Relaxed point defects in LaSi2 (P6/mmm)

Each is one defect in a periodic cell, named by the atoms that it adds and removes. Nearby atoms may have rearranged, and its site needn't be the most stable one. Unless it was free, the lattice is the bulk crystal's, which may come from another functional.

One La vacancy (La15Si32), relaxed in r2SCAN:
47
Lattice="8.2358 7.1324 0 0 -7.1324 8.8659 16.4716 -14.2648 17.7318" pbc="T T T"
Si 2.045 -1.178 2.177
Si 8.236 4.751 2.202
La 2.053 -3.566 4.433
La 4.118 0 4.433
Si 4.1 -4.752 6.643
Si 4.136 -2.38 6.643
Si 8.236 -2.381 6.664
Si 6.191 -1.178 6.689
Si 10.281 -1.178 6.689
Si 10.281 1.178 6.689
La 4.098 -7.132 8.866
La 8.236 -7.132 8.866
La 6.179 -3.556 8.866
La 10.292 -3.556 8.866
Si 6.166 -8.32 11.085
Si 10.305 -8.32 11.085
Si 6.166 -5.945 11.085
Si 10.305 -5.945 11.085
Si 12.371 -4.752 11.089
Si 8.236 -4.743 11.075
Si 12.336 -2.38 11.089
Si 16.472 -2.389 11.075
La 6.183 -10.699 13.299
La 10.289 -10.699 13.299
La 8.236 -7.132 13.272
La 12.354 -7.132 13.299
La 16.472 -7.132 13.326
Si 8.236 -11.876 15.523
Si 12.371 -11.885 15.509
Si 12.336 -9.513 15.509
Si 16.472 -9.521 15.523
Si 14.402 -8.32 15.513
Si 18.541 -8.32 15.513
Si 14.402 -5.945 15.513
Si 18.541 -5.945 15.513
La 12.373 -14.265 17.732
La 14.415 -10.709 17.732
La 18.528 -10.709 17.732
Si 14.427 -15.443 19.908
Si 14.427 -13.087 19.908
Si 18.517 -13.087 19.908
Si 16.472 -11.883 19.934
Si 20.572 -11.885 19.955
Si 20.607 -9.513 19.955
La 14.419 -17.831 22.165
Si 16.472 -19.016 24.395
Si 22.662 -13.087 24.421

One Si vacancy (La16Si31), relaxed in r2SCAN:
47
Lattice="8.2358 7.1324 0 0 -7.1324 8.8659 16.4716 -14.2648 17.7318" pbc="T T T"
Si 2.091 -1.155 2.216
Si 8.236 4.811 2.216
La 2.05 -3.569 4.448
La 4.131 -0.005 4.439
La 8.236 -0.004 4.454
Si 4.118 -4.776 6.649
Si 4.118 -2.414 6.649
Si 10.287 1.18 6.635
Si 8.236 -2.354 6.654
Si 6.162 -1.186 6.664
Si 10.31 -1.186 6.664
La 8.236 -0.011 8.849
La 6.185 -3.569 8.851
La 10.286 -3.569 8.851
La 12.367 -0.005 8.86
Si 6.199 -8.333 11.082
Si 10.272 -8.333 11.082
Si 6.228 -5.969 11.082
Si 10.243 -5.969 11.082
Si 12.318 -4.792 11.082
Si 8.236 -4.681 11.082
Si 16.472 -2.465 11.082
Si 12.371 -2.421 11.082
La 6.154 -10.702 13.316
La 10.317 -10.702 13.316
La 12.34 -7.137 13.305
La 16.472 -7.144 13.316
Si 8.236 -11.864 15.443
Si 12.354 -11.909 15.515
Si 12.354 -9.547 15.515
Si 16.472 -9.487 15.511
Si 14.398 -8.318 15.5
Si 18.545 -8.318 15.5
Si 14.42 -5.953 15.53
Si 18.523 -5.953 15.53
La 14.39 -10.702 17.714
La 18.553 -10.702 17.714
La 16.472 -7.136 17.71
La 20.576 -7.137 17.726
Si 14.38 -15.419 19.948
Si 14.443 -13.039 19.948
Si 18.501 -13.039 19.948
Si 20.626 -11.925 19.948
Si 20.572 -9.553 19.948
La 14.421 -17.834 22.179
Si 22.656 -13.085 24.366
Si 16.472 -18.996 24.454
